Relaxed structures from a DFT study of Zr in place of Ti at the 180° domain wall on (110) in tetragonal PbTiO3

They can include metastable forms and reference structures, such as a clean host or a free molecule. Learned potentials proposed many of the starting structures, and made any amorphous part.

The defect with the wall at one place (O132Pb44Ti43Zr), relaxed in r2SCAN+rVV10:
220
Lattice="8.2658 5.5229 0 -8.2658 5.5229 0 -0.0016 2.7615 30.3827" pbc="T T T"
O -2.076 2.482 0.034
O 2.056 2.483 0.032
O -2.076 8.004 0.034
O 2.057 8.005 0.033
Pb -0.278 1.224 1.422
O -4.06 3.878 1.398
Ti -2.259 3.94 1.368
O 0.073 3.878 1.398
Ti 1.874 3.94 1.368
O 4.206 3.878 1.397
Pb -4.413 6.747 1.423
Pb -0.278 6.748 1.423
Pb 3.853 6.747 1.424
O 0.073 9.401 1.4
Ti -2.259 9.463 1.368
Ti 1.874 9.463 1.368
O -1.94 2.524 2.77
O 2.192 2.522 2.766
O -6.082 5.291 2.754
O -1.95 5.292 2.754
O 2.183 5.292 2.752
O 6.316 5.291 2.754
O -1.94 8.046 2.77
O 2.193 8.046 2.769
O 0.097 1.149 4.111
Pb -4.492 3.926 4.13
Pb -0.358 3.926 4.129
Pb 3.774 3.926 4.13
Ti -6.39 6.682 4.133
O -4.035 6.672 4.109
Ti -2.257 6.682 4.134
O 0.097 6.672 4.111
Ti 1.876 6.682 4.135
O 4.231 6.672 4.11
Ti 6.009 6.683 4.133
Pb -0.358 9.449 4.128
O -1.941 2.523 5.524
O 2.191 2.525 5.516
O -6.071 5.29 5.51
O -1.938 5.29 5.512
O 2.194 5.289 5.507
O 6.329 5.29 5.512
O -1.94 8.047 5.522
O 2.191 8.047 5.522
Pb -0.357 1.154 6.896
O -4.029 3.912 6.898
Ti -2.259 3.915 6.89
O 0.1 3.913 6.896
Ti 1.87 3.914 6.889
O 4.235 3.913 6.89
Pb -4.494 6.677 6.898
Pb -0.356 6.676 6.897
Pb 3.774 6.677 6.899
Ti -2.262 9.438 6.887
O 0.101 9.435 6.898
Ti 1.87 9.438 6.892
O -1.933 2.537 8.28
O 2.194 2.53 8.262
O -6.067 5.297 8.263
O -1.935 5.295 8.271
O 2.196 5.298 8.261
O 6.331 5.295 8.27
O -1.937 8.057 8.276
O 2.198 8.06 8.276
O 0.095 1.15 9.649
Pb -4.491 3.912 9.638
Pb 3.773 3.922 9.647
Ti -2.255 6.679 9.648
O 0.097 6.671 9.648
O 4.24 6.676 9.642
Ti 6.008 6.677 9.648
Pb -0.36 9.437 9.645
Pb -0.354 3.917 9.652
Ti -6.4 6.681 9.65
O -4.03 6.672 9.656
Ti 1.869 6.673 9.654
O -1.927 2.521 11.045
O 2.194 2.533 11.007
O -6.081 5.279 11.013
O -1.95 5.287 11.03
O 2.2 5.294 11.007
O 6.333 5.285 11.027
O -1.939 8.039 11.036
O 2.2 8.039 11.033
Pb -4.474 6.707 12.339
O -4.024 3.893 12.432
Ti -2.248 3.933 12.414
O 0.087 3.927 12.432
Ti 1.872 3.949 12.417
Pb -0.366 6.698 12.43
Pb 3.79 6.693 12.428
Pb 7.886 6.691 12.402
O -4.036 9.435 12.401
Ti -2.26 9.445 12.415
O 0.086 9.414 12.438
Ti 1.866 9.425 12.397
O -6.083 8.095 13.717
O 2.21 10.742 13.738
O -1.944 5.273 13.802
O 2.194 5.298 13.779
O -1.976 8.026 13.807
O 2.19 8.04 13.812
O 6.29 8.05 13.81
O -1.992 10.77 13.79
Pb 3.885 9.409 15.122
Pb -0.271 4.077 15.16
Pb 3.978 4.168 15.158
O -4.08 6.618 15.189
O 0.075 6.611 15.177
O 4.221 6.618 15.174
Zr -6.329 6.704 15.198
Ti -2.273 6.714 15.205
Ti 1.884 6.71 15.207
Ti 6.104 6.744 15.21
Pb -0.304 9.529 15.168
O -0.088 12.103 15.193
O -2.069 5.222 16.533
O 2.077 5.233 16.54
O -2.126 10.721 16.543
O -2.117 7.976 16.613
O 2.044 7.966 16.626
O 6.138 7.992 16.625
O 2.036 10.671 16.579
O -6.3 8.029 16.735
O -0.137 3.89 18.003
Ti -1.933 3.962 17.965
Ti 2.221 3.967 17.96
Pb -3.885 6.768 18.042
Pb 0.227 6.772 18.016
Pb 4.375 6.762 17.981
O -4.245 9.395 17.998
O -0.134 9.375 17.983
Ti 2.226 9.446 17.982
O 4.027 9.377 17.999
Ti -1.931 9.468 17.967
Pb 0.215 12.31 18.069
O -2.241 5.296 19.342
O -2.218 10.807 19.349
O 1.894 5.304 19.357
O -2.25 8.035 19.359
O 1.882 8.038 19.373
O 6.038 8.04 19.363
O -6.383 8.063 19.407
O 1.908 10.812 19.353
Pb 0.312 3.934 20.73
Ti -6.056 6.688 20.734
O -4.278 6.675 20.713
Ti -1.927 6.686 20.744
O -0.152 6.674 20.715
Ti 2.214 6.68 20.733
O 3.992 6.673 20.714
Ti 6.335 6.686 20.733
Pb 4.443 9.445 20.734
Pb -3.826 9.456 20.732
Pb 0.311 9.454 20.735
O -0.149 12.192 20.721
O -2.246 5.289 22.109
O 1.892 5.288 22.114
O -6.374 8.04 22.14
O -2.243 8.05 22.116
O 1.891 8.048 22.121
O 6.022 8.048 22.119
O -2.248 10.813 22.113
O 1.887 10.811 22.115
Ti -1.919 3.915 23.497
O -0.152 3.912 23.499
Ti 2.214 3.913 23.495
Pb -3.824 6.679 23.497
Pb 0.315 6.68 23.495
Pb 4.444 6.679 23.495
O -4.282 9.433 23.495
Ti -1.921 9.441 23.496
O -0.152 9.434 23.493
Ti 2.214 9.439 23.492
O 3.983 9.434 23.492
Pb 0.313 12.202 23.492
O -2.246 5.293 24.871
O 1.889 5.294 24.874
O -2.243 8.048 24.866
O 1.89 8.05 24.869
O 6.023 8.049 24.868
O -6.375 8.053 24.878
O -2.244 10.815 24.874
O 1.89 10.817 24.874
Pb 0.31 3.926 26.256
Ti -6.058 6.683 26.254
O -4.279 6.673 26.274
Ti -1.925 6.683 26.254
O -0.147 6.673 26.274
Ti 2.208 6.682 26.253
O 3.987 6.673 26.275
Ti 6.341 6.683 26.255
Pb -3.824 9.449 26.257
Pb 0.311 9.449 26.256
Pb 4.442 9.449 26.257
O -0.147 12.196 26.278
O -2.232 5.29 27.631
O 1.902 5.29 27.632
O -6.374 8.043 27.624
O -2.242 8.046 27.618
O 1.891 8.045 27.62
O 6.024 8.046 27.619
O -2.232 10.814 27.632
O 1.901 10.813 27.633
Ti -1.923 3.94 29.019
O -0.123 3.878 28.991
Pb -3.904 6.748 28.964
Pb 0.231 6.748 28.964
Pb 4.361 6.749 28.965
O -4.255 9.4 28.989
O -0.123 9.4 28.989
O 4.011 9.4 28.989
Ti -6.056 9.463 29.019
Ti -1.923 9.463 29.02
Ti 2.21 9.463 29.019
Pb 0.23 12.271 28.964
O -6.238 8.006 30.357
O -2.106 8.004 30.354
O 2.027 8.005 30.353
O 6.16 8.004 30.354

The defect with the wall at one place (O132Pb44Ti43Zr), relaxed in r2SCAN+rVV10:
220
Lattice="8.2658 5.5229 0 -8.2658 5.5229 0 -0.0016 2.7615 30.3827" pbc="T T T"
O -2.077 2.478 0.036
O 2.056 2.478 0.036
O -2.076 8.001 0.037
O 2.056 8 0.038
Pb -0.279 1.226 1.422
O -4.06 3.876 1.399
Ti -2.26 3.94 1.367
O 0.073 3.876 1.4
Ti 1.873 3.94 1.367
O 4.206 3.876 1.399
Pb -4.413 6.749 1.423
Pb -0.278 6.75 1.423
Pb 3.853 6.749 1.424
O 0.073 9.399 1.401
Ti -2.26 9.463 1.367
Ti 1.873 9.463 1.367
O -1.94 2.523 2.771
O 2.193 2.523 2.77
O -6.083 5.292 2.753
O -1.951 5.291 2.755
O 2.182 5.291 2.754
O 6.315 5.291 2.755
O -1.94 8.046 2.772
O 2.193 8.046 2.771
O 0.097 1.149 4.112
Pb -4.492 3.926 4.13
Pb -0.358 3.926 4.129
Pb 3.774 3.926 4.13
Ti -6.39 6.682 4.133
O -4.035 6.672 4.111
Ti -2.257 6.682 4.134
O 0.097 6.672 4.112
Ti 1.876 6.682 4.135
O 4.231 6.672 4.112
Ti 6.009 6.682 4.134
Pb -0.358 9.449 4.129
O -1.94 2.523 5.524
O 2.192 2.525 5.52
O -6.071 5.29 5.51
O -1.937 5.29 5.514
O 2.194 5.29 5.512
O 6.329 5.291 5.515
O -1.941 8.047 5.524
O 2.191 8.047 5.522
Pb -0.356 1.154 6.896
O -4.029 3.911 6.894
Ti -2.26 3.915 6.891
O 0.101 3.912 6.896
Ti 1.87 3.913 6.891
O 4.237 3.913 6.894
Pb -4.493 6.677 6.897
Pb -0.356 6.677 6.896
Pb 3.774 6.677 6.897
Ti -2.261 9.437 6.89
O 0.101 9.435 6.896
Ti 1.87 9.438 6.892
O -1.935 2.534 8.278
O 2.197 2.53 8.266
O -6.07 5.298 8.265
O -1.937 5.295 8.275
O 2.195 5.294 8.271
O 6.33 5.294 8.276
O -1.936 8.056 8.277
O 2.196 8.056 8.273
Pb -4.486 3.91 9.647
Pb 3.779 3.918 9.649
Ti -6.398 6.677 9.649
Ti -2.253 6.677 9.647
O 4.241 6.676 9.648
Ti 6.008 6.676 9.646
O 0.098 1.153 9.651
Pb -0.353 3.914 9.656
O -4.028 6.676 9.659
O 0.098 6.675 9.653
Ti 1.87 6.676 9.65
Pb -0.354 9.436 9.656
O -1.924 2.529 11.038
O 2.195 2.539 11.013
O -6.073 5.29 11.018
O -1.941 5.3 11.039
O 2.201 5.306 11.027
O 6.339 5.299 11.039
O 2.203 8.046 11.023
O -1.939 8.05 11.036
Pb -4.47 6.681 12.338
O -4.025 3.898 12.388
Ti -2.261 3.919 12.414
O 0.096 3.923 12.413
Ti 1.869 3.936 12.406
Pb -0.366 6.679 12.42
Pb 3.785 6.678 12.419
Pb 7.884 6.678 12.398
O -4.025 9.448 12.389
Ti -2.26 9.437 12.417
O 0.096 9.421 12.411
Ti 1.869 9.416 12.401
O -6.041 8.106 13.73
O 2.228 10.749 13.744
O -1.946 5.287 13.813
O 2.201 5.299 13.808
O -1.952 8.041 13.801
O 2.195 8.033 13.794
O 6.296 8.054 13.795
O -1.965 10.798 13.806
Pb -0.391 3.953 15.199
Pb 3.809 4.027 15.197
Zr -6.353 6.678 15.196
O -4.046 6.671 15.217
Ti -2.27 6.687 15.196
O 0.09 6.667 15.218
Ti 1.869 6.688 15.193
O 4.239 6.664 15.219
Ti 6.056 6.694 15.191
Pb -0.391 9.442 15.202
Pb 3.799 9.364 15.203
O -0.059 12.188 15.234
O -1.969 5.285 16.581
O 2.183 5.302 16.591
O -1.954 8.036 16.564
O 2.199 8.029 16.565
O -6.042 8.113 16.639
O 6.287 8.053 16.577
O 2.203 10.743 16.643
O -1.987 10.795 16.594
Pb -0.275 6.775 17.923
Pb 3.865 6.764 17.902
Pb -0.311 12.303 17.938
O 0.062 3.88 17.952
Ti -2.267 3.952 17.983
Ti 1.865 3.963 17.98
Pb -4.338 6.822 18.011
O -4.048 9.396 17.988
O 0.06 9.363 17.954
O 4.202 9.374 17.98
Ti -2.243 9.482 17.988
Ti 1.872 9.457 18.005
O -6.22 7.997 19.331
O -2.088 7.97 19.301
O 2.066 7.973 19.313
O 6.21 7.986 19.31
O -2.121 5.232 19.389
O 2.028 5.233 19.408
O 1.998 10.736 19.414
O -2.083 10.751 19.395
O -4.267 6.626 20.732
Ti -6.078 6.71 20.718
Ti -1.92 6.705 20.727
Ti 2.221 6.703 20.717
Ti 6.343 6.715 20.73
Pb 0.233 4.003 20.773
O -0.122 6.632 20.75
O 4.025 6.628 20.756
Pb -3.91 9.537 20.774
Pb 0.222 9.526 20.785
Pb 4.349 9.53 20.773
O -0.118 12.158 20.766
O -2.247 5.286 22.124
O 1.894 5.285 22.132
O -6.364 8.05 22.113
O -2.234 8.052 22.099
O 1.905 8.053 22.104
O 6.036 8.054 22.104
O -2.239 10.809 22.129
O 1.888 10.809 22.139
Ti -1.925 3.926 23.493
O -0.148 3.912 23.466
Ti 2.21 3.922 23.492
Pb -3.824 6.693 23.478
Pb 0.318 6.692 23.478
Pb 4.444 6.693 23.482
O -4.278 9.432 23.466
Ti -1.927 9.446 23.493
O -0.149 9.428 23.469
Ti 2.21 9.445 23.49
O 3.988 9.432 23.466
Pb 0.312 12.214 23.485
O -2.242 5.282 24.88
O 1.894 5.279 24.884
O -6.373 8.042 24.864
O -2.244 8.04 24.858
O 1.893 8.04 24.861
O 6.026 8.042 24.859
O -2.24 10.803 24.883
O 1.893 10.801 24.888
Ti -6.058 6.682 26.249
Ti -1.926 6.683 26.248
Ti 2.208 6.683 26.249
Ti 6.34 6.683 26.25
Pb 0.313 3.928 26.261
O -4.28 6.67 26.278
O -0.148 6.671 26.277
O 3.986 6.671 26.278
Pb 0.312 9.45 26.259
Pb -3.822 9.451 26.261
Pb 4.444 9.451 26.26
O -0.148 12.194 26.28
O -2.235 5.293 27.635
O 1.898 5.293 27.637
O -6.376 8.048 27.617
O -2.243 8.049 27.614
O 1.89 8.049 27.615
O 6.022 8.048 27.615
O -2.235 10.816 27.637
O 1.898 10.817 27.639
Ti -1.924 3.941 29.019
O -0.124 3.878 28.988
Pb -3.904 6.747 28.96
Pb 0.23 6.747 28.96
Pb 4.361 6.747 28.961
O -4.256 9.401 28.987
O -0.124 9.401 28.988
O 4.01 9.401 28.987
Ti -6.057 9.463 29.019
Ti -1.924 9.463 29.02
Ti 2.209 9.463 29.019
Pb 0.229 12.27 28.959
O -6.24 8.002 30.352
O -2.107 8.002 30.352
O 2.026 8.001 30.352
O 6.159 8.002 30.352
